Relaxed structures: Pnma CaMnO3(010) on I-4 Cu2ZnSnS4(100)

2 cells of CaMnO3(010) on 1 of Cu2ZnSnS4(100), with [100] along [010]; the film is strained by +2.7% and +2.2% in the plane and −1.7% along its normal. The learned potential PET-MAD placed the film on the substrate, for up to three pairs of terminations. DFT then relaxed up to 6 Å on each side of the interface, with the rest of the substrate held and the rest of the film rigid, and the same atoms of each slab alone.

The interface (24 Ca, 18 Cu, 24 Mn, 72 O, 36 S, 9 Sn and 9 Zn atoms), relaxed in r2SCAN+rVV10:
192
Lattice="5.3958 0 0 0 10.7689 0 0 0 60.48" pbc="T T F"
S 1.429 9.623 7.02
S 3.938 6.584 7.085
Sn 2.661 8.156 8.334
Cu 0.255 10.191 8.727
Zn 5.148 5.97 8.785
Cu 2.686 2.675 9.552
S 1.24 1.166 9.878
S 4.138 4.163 9.93
S 1.423 6.748 10.028
S 4.058 9.38 10.009
Cu 2.729 5.372 11.305
Cu 0.019 8.05 11.289
Zn 2.709 10.719 11.303
Sn 0.029 2.676 11.394
S 4.102 6.687 12.605
S 1.262 9.462 12.643
S 1.463 4.11 12.739
S 3.975 1.28 12.768
Cu 0 0 14.031
Cu 2.698 2.692 14.031
Zn 0 5.385 14.031
Sn 2.698 8.077 14.031
S 1.393 1.3 15.302
S 3.968 4.085 15.336
S 4.125 9.469 15.424
S 1.305 6.684 15.459
Zn 2.698 0 16.729
Sn 0 2.692 16.729
Cu 2.698 5.385 16.729
Cu 0 8.077 16.729
S 4.091 6.684 18
S 1.27 9.469 18.034
S 1.428 4.085 18.122
S 4.003 1.3 18.157
Cu 0 0 19.427
Cu 2.698 2.692 19.427
Zn 0 5.385 19.427
Sn 2.698 8.077 19.427
S 1.393 1.3 20.698
S 3.968 4.085 20.732
S 4.125 9.469 20.82
S 1.305 6.684 20.855
Zn 2.698 0 22.125
Sn 0 2.692 22.125
Cu 2.698 5.385 22.125
Cu 0 8.077 22.125
S 4.091 6.684 23.395
S 1.27 9.469 23.43
S 1.428 4.085 23.518
S 4.003 1.3 23.552
Cu 0 0 24.823
Cu 2.698 2.692 24.823
Zn 0 5.385 24.823
Sn 2.698 8.077 24.823
S 1.391 1.301 26.07
S 3.968 4.091 26.141
S 1.332 6.632 26.241
S 4.14 9.472 26.201
Zn 2.761 0.087 27.514
Sn 0.04 2.71 27.519
Cu 5.383 8.009 27.467
Cu 2.632 5.296 27.602
S 1.357 9.407 28.641
S 4.081 6.657 28.748
S 3.935 1.498 28.981
S 1.403 3.988 29.056
Cu 5.204 10.547 29.625
Zn 5.089 5.197 30.249
Sn 2.728 8.091 30.204
Cu 2.739 2.974 30.726
S 1.481 6.337 31.206
S 3.825 9.943 31.216
O 4.151 4.13 31.547
O 1.848 2.058 32.182
O 3.139 7.839 33.179
O 0.449 8.438 33.186
Mn 4.086 4.506 33.3
Mn 1.51 1.027 33.425
Mn 1.46 6.914 33.393
Mn 4.211 9.296 33.376
O 5.365 0.27 33.572
O 2.609 5.296 33.733
O 0.011 5.636 33.663
O 2.73 10.633 33.798
O 1.584 1.846 35.001
O 4.264 3.647 34.98
O 1.543 7.154 35.227
O 4.305 9.079 35.22
Ca 4.033 1.33 35.279
Ca 1.259 4.162 35.25
Ca 3.972 6.792 35.266
Ca 1.301 9.412 35.293
O 0.019 0.206 36.718
O 2.68 5.225 36.729
O 5.351 5.567 36.713
O 2.684 10.662 36.724
Mn 1.499 1.366 37.026
Mn 4.177 4.075 36.988
Mn 1.48 6.76 37.034
Mn 4.196 9.448 37.031
O 3.023 2.534 37.212
O 0.325 2.896 37.19
O 3.003 7.944 37.275
O 0.306 8.272 37.304
O 1.414 0.982 38.819
Ca 4.371 1.397 38.82
Ca 1.683 4.028 38.818
O 4.124 4.462 38.819
O 1.414 6.366 38.819
Ca 4.371 6.781 38.82
Ca 1.683 9.413 38.818
O 4.124 9.846 38.819
O 3.015 2.557 40.363
O 0.303 2.897 40.366
O 3.015 7.942 40.363
O 0.303 8.281 40.366
Mn 1.498 1.388 40.64
Mn 4.194 4.082 40.64
Mn 1.498 6.773 40.64
Mn 4.194 9.466 40.64
O 5.376 0.222 40.918
O 2.693 5.266 40.915
O 5.376 5.606 40.918
O 2.693 10.65 40.915
Ca 4.021 1.383 42.461
O 1.581 1.796 42.46
O 4.269 3.702 42.46
Ca 1.31 4.134 42.461
Ca 4.021 6.768 42.461
O 1.581 7.18 42.46
O 4.269 9.087 42.46
Ca 1.31 9.519 42.461
O 5.377 0.22 44.004
O 2.693 5.266 44.006
O 5.377 5.604 44.004
O 2.693 10.651 44.006
Mn 1.498 1.388 44.281
Mn 4.194 4.082 44.281
Mn 1.498 6.773 44.281
Mn 4.194 9.466 44.281
O 3.014 2.558 44.559
O 0.301 2.897 44.556
O 3.014 7.942 44.559
O 0.301 8.281 44.556
O 1.414 0.982 46.102
Ca 4.371 1.397 46.102
Ca 1.683 4.028 46.101
O 4.124 4.462 46.101
O 1.414 6.366 46.102
Ca 4.371 6.781 46.102
Ca 1.683 9.413 46.101
O 4.124 9.846 46.101
O 3.015 2.557 47.645
O 0.303 2.897 47.648
O 3.015 7.942 47.645
O 0.303 8.281 47.648
Mn 1.498 1.388 47.922
Mn 4.194 4.082 47.922
Mn 1.498 6.773 47.922
Mn 4.194 9.466 47.922
O 5.376 0.222 48.2
O 2.693 5.266 48.197
O 5.376 5.606 48.2
O 2.693 10.65 48.197
Ca 4.013 1.37 49.73
O 4.277 3.701 49.75
Ca 1.313 4.111 49.73
Ca 4.013 6.754 49.73
O 4.277 9.086 49.75
Ca 1.313 9.496 49.73
O 1.581 1.774 49.751
O 1.581 7.159 49.751
O 5.37 0.224 51.314
O 2.672 5.252 51.314
O 5.37 5.608 51.314
O 2.672 10.636 51.314
Mn 1.509 1.402 51.605
Mn 4.206 4.074 51.605
Mn 1.509 6.786 51.605
Mn 4.206 9.459 51.605
O 3.027 2.554 51.817
O 0.329 2.922 51.817
O 3.027 7.939 51.817
O 0.329 8.307 51.817
Ca 4.394 1.298 53.218
Ca 1.696 4.177 53.217
Ca 4.394 6.683 53.218
Ca 1.696 9.561 53.217
O 1.423 1.109 53.416
O 4.123 4.368 53.415
O 1.423 6.493 53.416
O 4.123 9.752 53.415

The strained slab of Pnma CaMnO3(010) alone (24 Ca, 24 Mn and 72 O atoms), relaxed in r2SCAN+rVV10:
120
Lattice="5.3958 0 0 0 10.7689 0 0 0 33.6" pbc="T T F"
O 2.991 2.565 6.775
O 0.295 2.894 6.776
O 2.991 7.949 6.775
O 0.295 8.278 6.776
Mn 1.323 1.505 7.116
Mn 4.022 3.952 7.116
Mn 1.323 6.889 7.116
Mn 4.022 9.337 7.115
O 0.086 0.22 7.241
O 2.784 5.236 7.241
O 0.086 5.604 7.241
O 2.784 10.62 7.241
Ca 3.971 1.291 8.711
Ca 1.274 4.165 8.712
Ca 3.971 6.676 8.711
Ca 1.274 9.55 8.712
O 1.587 1.812 8.847
O 4.282 3.645 8.848
O 1.587 7.197 8.847
O 4.282 9.029 8.848
O 5.357 0.223 10.344
O 2.66 5.236 10.349
O 5.357 5.607 10.344
O 2.66 10.621 10.349
Mn 1.461 1.385 10.668
Mn 4.163 4.069 10.668
Mn 1.461 6.77 10.668
Mn 4.163 9.453 10.668
O 0.302 2.903 10.948
O 0.302 8.288 10.948
O 2.999 2.557 10.951
O 2.999 7.942 10.951
O 1.4 0.991 12.467
Ca 4.357 1.406 12.468
Ca 1.669 4.038 12.466
O 4.11 4.471 12.467
O 1.4 6.376 12.467
Ca 4.357 6.791 12.468
Ca 1.669 9.422 12.466
O 4.11 9.856 12.467
O 3.001 2.567 14.011
O 0.288 2.906 14.014
O 3.001 7.951 14.011
O 0.288 8.291 14.014
Mn 1.484 1.398 14.288
Mn 4.18 4.091 14.288
Mn 1.484 6.782 14.288
Mn 4.18 9.476 14.288
O 5.362 0.232 14.566
O 2.678 5.276 14.563
O 5.362 5.616 14.566
O 2.678 10.66 14.563
Ca 4.007 1.393 16.109
O 1.567 1.805 16.108
O 4.254 3.712 16.108
Ca 1.296 4.144 16.109
Ca 4.007 6.777 16.109
O 1.567 7.19 16.108
O 4.254 9.096 16.108
Ca 1.296 9.528 16.109
O 5.363 0.229 17.652
O 2.679 5.276 17.654
O 5.363 5.614 17.652
O 2.679 10.661 17.654
Mn 1.483 1.398 17.929
Mn 4.18 4.091 17.929
Mn 1.483 6.782 17.929
Mn 4.18 9.476 17.929
O 2.999 2.567 18.207
O 0.287 2.906 18.204
O 2.999 7.952 18.207
O 0.287 8.291 18.204
O 1.4 0.991 19.75
Ca 1.669 4.038 19.749
O 4.11 4.471 19.75
O 1.4 6.376 19.75
Ca 1.669 9.422 19.749
O 4.11 9.856 19.75
Ca 4.357 1.406 19.75
Ca 4.357 6.791 19.75
O 3.001 2.567 21.294
O 0.288 2.906 21.296
O 3.001 7.951 21.294
O 0.288 8.291 21.296
Mn 1.484 1.398 21.57
Mn 4.18 4.091 21.57
Mn 1.484 6.782 21.57
Mn 4.18 9.476 21.57
O 5.362 0.232 21.849
O 2.678 5.276 21.845
O 5.362 5.616 21.849
O 2.678 10.66 21.845
Ca 3.999 1.379 23.378
O 1.567 1.784 23.399
O 4.262 3.711 23.398
Ca 1.298 4.121 23.378
Ca 3.999 6.764 23.378
O 1.567 7.169 23.399
O 4.262 9.095 23.398
Ca 1.298 9.505 23.378
O 5.356 0.233 24.962
O 2.658 5.261 24.962
O 5.356 5.618 24.962
O 2.658 10.646 24.962
Mn 1.494 1.411 25.253
Mn 4.192 4.084 25.253
Mn 1.494 6.796 25.253
Mn 4.192 9.469 25.253
O 3.013 2.564 25.465
O 0.315 2.932 25.465
O 3.013 7.948 25.465
O 0.315 8.316 25.465
Ca 4.38 1.308 26.866
Ca 1.681 4.187 26.865
Ca 4.38 6.693 26.866
Ca 1.681 9.571 26.865
O 1.409 1.118 27.064
O 4.108 4.378 27.063
O 1.409 6.503 27.064
O 4.108 9.762 27.063

The interface (24 Ca, 18 Cu, 24 Mn, 72 O, 36 S, 9 Sn and 9 Zn atoms), relaxed in r2SCAN+rVV10:
192
Lattice="5.3958 0 0 0 10.7689 0 0 0 61.44" pbc="T T F"
S 1.429 9.623 6.937
S 3.938 6.584 7.001
Sn 2.661 8.156 8.25
Cu 0.255 10.191 8.643
Zn 5.148 5.97 8.701
Cu 2.686 2.675 9.468
S 1.24 1.166 9.794
S 4.138 4.163 9.847
S 1.423 6.748 9.944
S 4.058 9.38 9.925
Cu 2.729 5.372 11.222
Cu 0.019 8.05 11.205
Zn 2.709 10.719 11.219
Sn 0.029 2.676 11.31
S 4.102 6.687 12.521
S 1.262 9.462 12.559
S 3.975 1.28 12.684
S 1.463 4.11 12.655
Cu 0 0 13.948
Cu 2.698 2.692 13.948
Zn 0 5.385 13.948
Sn 2.698 8.077 13.948
S 1.393 1.3 15.218
S 3.968 4.085 15.253
S 4.125 9.469 15.34
S 1.305 6.684 15.375
Zn 2.698 0 16.645
Sn 0 2.692 16.645
Cu 2.698 5.385 16.645
Cu 0 8.077 16.645
S 4.091 6.684 17.916
S 1.428 4.085 18.038
S 1.27 9.469 17.951
S 4.003 1.3 18.073
Cu 0 0 19.343
Cu 2.698 2.692 19.343
Zn 0 5.385 19.343
Sn 2.698 8.077 19.343
S 1.393 1.3 20.614
S 3.968 4.085 20.648
S 4.125 9.469 20.736
S 1.305 6.684 20.771
Zn 2.698 0 22.041
Sn 0 2.692 22.041
Cu 2.698 5.385 22.041
Cu 0 8.077 22.041
S 4.091 6.684 23.312
S 1.27 9.469 23.346
S 1.428 4.085 23.434
S 4.003 1.3 23.469
Cu 0 0 24.739
Cu 2.698 2.692 24.739
Zn 0 5.385 24.739
Sn 2.698 8.077 24.739
S 1.44 1.265 26.002
S 3.918 4.123 26.033
S 4.148 9.459 26.138
S 1.278 6.7 26.174
Sn 5.353 2.657 27.352
Cu 2.637 5.365 27.458
Cu 5.389 8.073 27.514
Zn 2.706 10.718 27.468
S 3.949 6.76 28.723
S 1.254 4.142 28.844
S 1.364 9.399 28.791
S 4.137 1.181 28.93
Cu 2.7 2.68 29.319
Zn 0.24 5.941 29.902
Cu 5.184 10.284 30.027
Sn 2.77 8.166 30.45
S 1.37 6.637 31.638
S 4.108 9.595 31.78
O 0.164 0.206 33.967
O 2.829 2.29 33.962
O 0.087 5.491 33.978
O 2.839 7.591 33.997
Ca 5.23 7.844 34.129
Ca 5.231 2.493 34.197
Ca 2.532 5.296 34.187
Ca 2.553 10.735 34.155
O 1.208 9.085 35.517
O 3.913 9.48 35.519
O 1.203 3.698 35.567
O 3.896 4.093 35.576
Mn 2.739 2.555 35.781
Mn 0.034 5.241 35.79
Mn 2.746 7.932 35.772
Mn 0.053 10.622 35.763
O 1.598 1.015 36.063
O 4.29 1.399 36.05
O 1.586 6.391 36.061
O 4.295 6.78 36.072
O 5.376 10.253 37.644
Ca 0.256 2.522 37.672
O 2.679 2.921 37.655
O 5.376 4.865 37.66
Ca 2.951 5.263 37.676
Ca 0.258 7.914 37.664
O 2.677 8.316 37.651
Ca 2.959 10.652 37.665
O 1.571 1.031 39.184
O 4.255 1.37 39.186
O 1.571 6.415 39.184
O 4.255 6.754 39.186
Mn 2.751 2.555 39.46
Mn 0.054 5.246 39.46
Mn 2.751 7.94 39.46
Mn 0.054 10.631 39.46
O 1.249 3.739 39.735
O 3.932 4.08 39.739
O 1.249 9.124 39.735
O 3.932 9.464 39.739
O 0.137 0.269 41.281
O 2.825 2.176 41.28
Ca 5.262 2.608 41.281
Ca 2.578 5.241 41.281
O 0.137 5.654 41.281
O 2.825 7.56 41.28
Ca 5.262 7.992 41.281
Ca 2.578 10.626 41.281
O 1.249 3.74 42.827
O 3.933 4.078 42.824
O 1.249 9.125 42.827
O 3.933 9.462 42.824
Mn 2.751 2.555 43.101
Mn 0.054 5.246 43.102
Mn 2.751 7.94 43.101
Mn 0.054 10.631 43.102
O 1.57 1.031 43.379
O 4.253 1.37 43.377
O 1.57 6.415 43.379
O 4.253 6.755 43.377
Ca 0.24 2.502 44.921
O 2.68 2.935 44.922
O 5.366 4.84 44.922
Ca 2.927 5.255 44.923
Ca 0.24 7.886 44.921
O 2.68 8.32 44.922
O 5.366 10.224 44.922
Ca 2.927 10.639 44.923
O 1.571 1.031 46.466
O 4.255 1.37 46.469
O 1.571 6.415 46.466
O 4.255 6.754 46.469
Mn 2.751 2.555 46.742
Mn 0.054 5.246 46.742
Mn 2.751 7.94 46.742
Mn 0.054 10.631 46.742
O 1.249 3.739 47.017
O 3.932 4.08 47.021
O 1.249 9.124 47.017
O 3.932 9.464 47.021
O 0.137 0.269 48.563
O 2.825 2.176 48.563
Ca 5.262 2.608 48.563
Ca 2.578 5.241 48.563
O 0.137 5.654 48.563
O 2.825 7.56 48.563
Ca 5.262 7.992 48.563
Ca 2.578 10.626 48.563
O 1.262 3.723 50.023
O 3.96 4.109 50.021
O 1.262 9.107 50.023
O 3.96 9.493 50.021
Mn 2.784 2.673 50.384
Mn 0.09 5.16 50.383
Mn 2.784 8.057 50.384
Mn 0.09 10.545 50.383
O 1.478 0.999 50.747
O 4.178 1.454 50.744
O 1.478 6.383 50.747
O 4.178 6.839 50.744
O 2.522 3.2 52.191
O 5.224 4.638 52.19
O 2.522 8.584 52.191
O 5.224 10.022 52.19
Ca 2.989 0.19 52.352
Ca 0.288 2.264 52.351
Ca 2.989 5.574 52.352
Ca 0.288 7.649 52.351
O 1.299 0.778 53.865
O 3.996 1.673 53.865
O 1.299 6.163 53.865
O 3.996 7.058 53.865
Mn 2.977 3.022 53.963
Mn 0.278 4.815 53.963
Mn 2.977 8.406 53.963
Mn 0.278 10.199 53.963
O 1.312 3.425 54.492
O 4.009 4.413 54.493
O 1.312 8.809 54.492
O 4.009 9.797 54.493

The strained slab of Pnma CaMnO3(010) alone (24 Ca, 24 Mn and 72 O atoms), relaxed in r2SCAN+rVV10:
120
Lattice="5.3958 0 0 0 10.7689 0 0 0 33.6" pbc="T T F"
O 0.144 0.161 6.534
O 2.84 2.255 6.535
O 0.143 5.541 6.535
O 2.841 7.635 6.534
Ca 5.25 2.46 6.771
Ca 2.551 5.336 6.771
Ca 5.251 7.84 6.771
Ca 2.552 10.725 6.772
O 1.222 3.708 8.113
O 3.92 4.088 8.111
O 1.223 9.093 8.109
O 3.921 9.472 8.107
Mn 2.75 2.558 8.345
Mn 0.052 5.238 8.345
Mn 2.751 7.942 8.343
Mn 0.052 10.623 8.344
O 1.597 1.02 8.628
O 4.295 1.392 8.627
O 1.596 6.404 8.627
O 4.295 6.777 8.627
Ca 0.263 2.526 10.248
O 2.687 2.929 10.217
O 5.383 4.867 10.217
Ca 2.961 5.267 10.248
Ca 0.263 7.911 10.247
O 2.687 8.313 10.216
O 5.383 10.251 10.216
Ca 2.961 10.651 10.248
O 1.581 1.031 11.754
O 4.264 1.37 11.757
O 1.581 6.415 11.754
O 4.264 6.755 11.757
Mn 2.76 2.556 12.031
Mn 0.064 5.247 12.031
Mn 2.76 7.94 12.031
Mn 0.064 10.631 12.031
O 1.258 3.74 12.306
O 3.942 4.08 12.309
O 1.258 9.124 12.306
O 3.942 9.464 12.309
O 0.147 0.27 13.851
O 2.834 2.176 13.851
Ca 5.271 2.608 13.852
Ca 2.587 5.241 13.852
O 0.147 5.654 13.851
O 2.834 7.561 13.851
Ca 5.271 7.992 13.852
Ca 2.587 10.626 13.852
O 1.259 3.74 15.397
O 3.943 4.078 15.395
O 1.259 9.125 15.397
O 3.943 9.463 15.395
Mn 2.76 2.556 15.672
Mn 0.063 5.246 15.672
Mn 2.76 7.94 15.672
Mn 0.063 10.631 15.672
O 1.579 1.031 15.95
O 4.263 1.371 15.947
O 1.579 6.416 15.95
O 4.263 6.755 15.947
Ca 0.249 2.502 17.492
O 2.689 2.936 17.492
O 5.376 4.84 17.492
Ca 2.937 5.255 17.493
Ca 0.249 7.887 17.492
O 2.689 8.32 17.492
O 5.376 10.224 17.492
Ca 2.937 10.639 17.493
O 1.581 1.031 19.036
O 4.264 1.37 19.039
O 1.581 6.415 19.036
O 4.264 6.755 19.039
Mn 2.76 2.556 19.313
Mn 0.064 5.247 19.313
Mn 2.76 7.94 19.313
Mn 0.064 10.631 19.313
O 1.258 3.74 19.588
O 3.942 4.08 19.591
O 1.258 9.124 19.588
O 3.942 9.464 19.591
O 0.147 0.27 21.134
O 2.834 2.176 21.133
Ca 5.271 2.608 21.134
Ca 2.587 5.241 21.134
O 0.147 5.654 21.134
O 2.834 7.561 21.133
Ca 5.271 7.992 21.134
Ca 2.587 10.626 21.134
O 1.272 3.723 22.594
O 3.969 4.109 22.592
O 1.272 9.107 22.594
O 3.969 9.494 22.592
Mn 2.793 2.673 22.955
Mn 0.099 5.161 22.953
Mn 2.793 8.058 22.955
Mn 0.099 10.545 22.953
O 1.488 0.999 23.318
O 4.188 1.455 23.315
O 1.488 6.383 23.318
O 4.188 6.839 23.315
O 2.532 3.2 24.761
O 5.233 4.638 24.761
O 2.532 8.584 24.761
O 5.233 10.023 24.761
Ca 2.998 0.19 24.922
Ca 0.298 2.265 24.921
Ca 2.998 5.574 24.922
Ca 0.298 7.649 24.921
O 1.309 0.778 26.435
O 4.006 1.674 26.436
O 1.309 6.163 26.435
O 4.006 7.058 26.436
Mn 2.986 3.022 26.534
Mn 0.288 4.815 26.533
Mn 2.986 8.407 26.534
Mn 0.288 10.2 26.533
O 1.321 3.425 27.062
O 4.019 4.413 27.064
O 1.321 8.809 27.062
O 4.019 9.798 27.064

The interface (24 Ca, 18 Cu, 24 Mn, 72 O, 36 S, 9 Sn and 9 Zn atoms), relaxed in r2SCAN+rVV10:
192
Lattice="5.3958 0 0 0 10.7689 0 0 0 60.48" pbc="T T F"
S 1.843 4.797 6.719
S 3.369 6.274 6.823
Sn 2.123 8.341 7.933
Zn 5.387 5.524 8.109
Cu 2.264 3.329 8.308
Cu 0.347 10.395 8.698
S 1.499 1.409 9.241
S 4.068 4.079 9.394
S 4.008 9.297 9.406
S 1.252 6.74 9.617
Cu 2.706 5.37 10.712
Zn 2.773 10.751 10.705
Sn 0.036 2.68 10.796
Cu 5.345 8.118 10.859
S 4.066 6.667 12.064
S 1.294 9.521 12.074
S 4.011 1.289 12.19
S 1.458 4.083 12.172
Cu 0 0 13.469
Cu 2.698 2.692 13.469
Zn 0 5.385 13.469
Sn 2.698 8.077 13.469
S 1.393 1.3 14.74
S 3.968 4.085 14.774
S 1.305 6.684 14.897
S 4.125 9.469 14.862
Zn 2.698 0 16.167
Sn 0 2.692 16.167
Cu 2.698 5.385 16.167
Cu 0 8.077 16.167
S 4.091 6.684 17.437
S 1.27 9.469 17.472
S 4.003 1.3 17.594
S 1.428 4.085 17.56
Cu 0 0 18.865
Cu 2.698 2.692 18.865
Zn 0 5.385 18.865
Sn 2.698 8.077 18.865
S 1.393 1.3 20.135
S 3.968 4.085 20.17
S 1.305 6.684 20.292
S 4.125 9.469 20.258
Zn 2.698 0 21.563
Sn 0 2.692 21.563
Cu 2.698 5.385 21.563
Cu 0 8.077 21.563
S 4.091 6.684 22.833
S 1.27 9.469 22.868
S 4.003 1.3 22.99
S 1.428 4.085 22.956
Cu 0 0 24.261
Cu 2.698 2.692 24.261
Zn 0 5.385 24.261
Sn 2.698 8.077 24.261
S 1.358 1.335 25.505
S 3.986 4.063 25.569
S 4.109 9.492 25.642
S 1.31 6.681 25.677
Zn 2.605 0.014 26.935
Sn 0.021 2.701 27.025
Cu 2.708 5.399 26.962
Cu 5.378 8.075 26.95
S 4.104 6.686 28.169
S 1.297 9.425 28.214
S 3.921 1.297 28.42
S 1.478 4.116 28.363
Cu 4.847 10.183 29.16
Cu 3.154 3.165 29.468
Zn 0.082 5.585 29.736
Sn 3.063 8.376 29.756
S 1.463 6.977 30.902
S 4.277 4.134 30.994
O 0.437 0.311 33.231
O 3.072 2.335 33.267
Ca 0.096 2.653 33.348
Ca 2.84 5.491 33.297
O 0.43 5.686 33.293
O 3.21 7.827 33.252
Ca 2.843 0.049 33.449
Ca 0.193 8.012 33.404
O 1.474 3.816 34.807
O 4.172 4.256 34.782
O 1.532 9.241 34.805
O 4.224 9.637 34.841
Mn 0.356 0.02 35.029
Mn 3.029 2.697 35.025
Mn 0.344 5.377 35.036
Mn 3.081 8.08 35.039
O 1.904 1.147 35.349
O 4.601 1.556 35.307
O 1.913 6.545 35.299
O 4.612 6.936 35.344
Ca 3.271 0.025 36.927
Ca 0.564 2.665 36.911
O 2.991 3.074 36.914
O 0.295 5.014 36.917
Ca 3.259 5.418 36.901
Ca 0.574 8.067 36.915
O 2.987 8.454 36.92
O 0.291 10.407 36.919
O 1.882 1.178 38.442
O 4.565 1.518 38.445
O 1.882 6.563 38.442
O 4.565 6.902 38.445
Mn 0.365 0.009 38.719
Mn 3.061 2.703 38.719
Mn 0.365 5.394 38.719
Mn 3.061 8.088 38.719
O 1.56 3.887 38.994
O 4.243 4.228 38.997
O 1.56 9.271 38.994
O 4.243 9.612 38.997
Ca 2.888 0.004 40.54
O 0.448 0.417 40.539
O 3.135 2.324 40.539
Ca 0.177 2.755 40.54
Ca 2.888 5.389 40.54
O 0.448 5.801 40.539
O 3.135 7.708 40.539
Ca 0.177 8.14 40.54
O 1.56 3.888 42.085
O 4.244 4.226 42.083
O 1.56 9.272 42.085
O 4.244 9.61 42.083
Mn 0.365 0.009 42.36
Mn 3.061 2.703 42.36
Mn 0.365 5.394 42.36
Mn 3.061 8.088 42.36
O 1.881 1.179 42.638
O 4.564 1.518 42.635
O 1.881 6.563 42.638
O 4.564 6.903 42.635
Ca 3.238 0.018 44.181
Ca 0.55 2.65 44.179
O 2.991 3.083 44.18
O 0.281 4.987 44.18
Ca 3.238 5.402 44.181
Ca 0.55 8.034 44.179
O 2.991 8.467 44.18
O 0.281 10.372 44.18
O 1.882 1.178 45.724
O 4.565 1.518 45.727
O 1.882 6.563 45.724
O 4.565 6.902 45.727
Mn 0.365 0.009 46.001
Mn 3.061 2.703 46.001
Mn 0.365 5.394 46.001
Mn 3.061 8.088 46.001
O 1.56 3.887 46.276
O 4.243 4.228 46.279
O 1.56 9.271 46.276
O 4.243 9.612 46.279
Ca 2.888 0.004 47.822
O 0.448 0.417 47.821
O 3.135 2.324 47.821
Ca 0.177 2.755 47.822
Ca 2.888 5.389 47.822
O 0.448 5.801 47.821
O 3.135 7.708 47.821
Ca 0.177 8.14 47.822
O 1.573 3.87 49.282
O 4.271 4.257 49.279
O 1.573 9.255 49.282
O 4.271 9.641 49.279
Mn 3.095 2.821 49.643
Mn 0.401 5.308 49.641
Mn 3.095 8.205 49.643
Mn 0.401 10.693 49.641
O 1.789 1.146 50.005
O 4.489 1.602 50.002
O 1.789 6.531 50.005
O 4.489 6.987 50.002
O 2.833 3.347 51.449
O 0.139 4.785 51.449
O 2.833 8.732 51.449
O 0.139 10.17 51.449
Ca 3.3 0.337 51.61
Ca 0.599 2.412 51.609
Ca 3.3 5.722 51.61
Ca 0.599 7.797 51.609
O 1.61 0.926 53.123
O 4.307 1.821 53.124
O 1.61 6.31 53.123
O 4.307 7.206 53.124
Mn 3.287 3.17 53.221
Mn 0.589 4.963 53.221
Mn 3.287 8.554 53.221
Mn 0.589 10.347 53.221
O 1.623 3.572 53.75
O 4.32 4.561 53.751
O 1.623 8.957 53.75
O 4.32 9.945 53.751
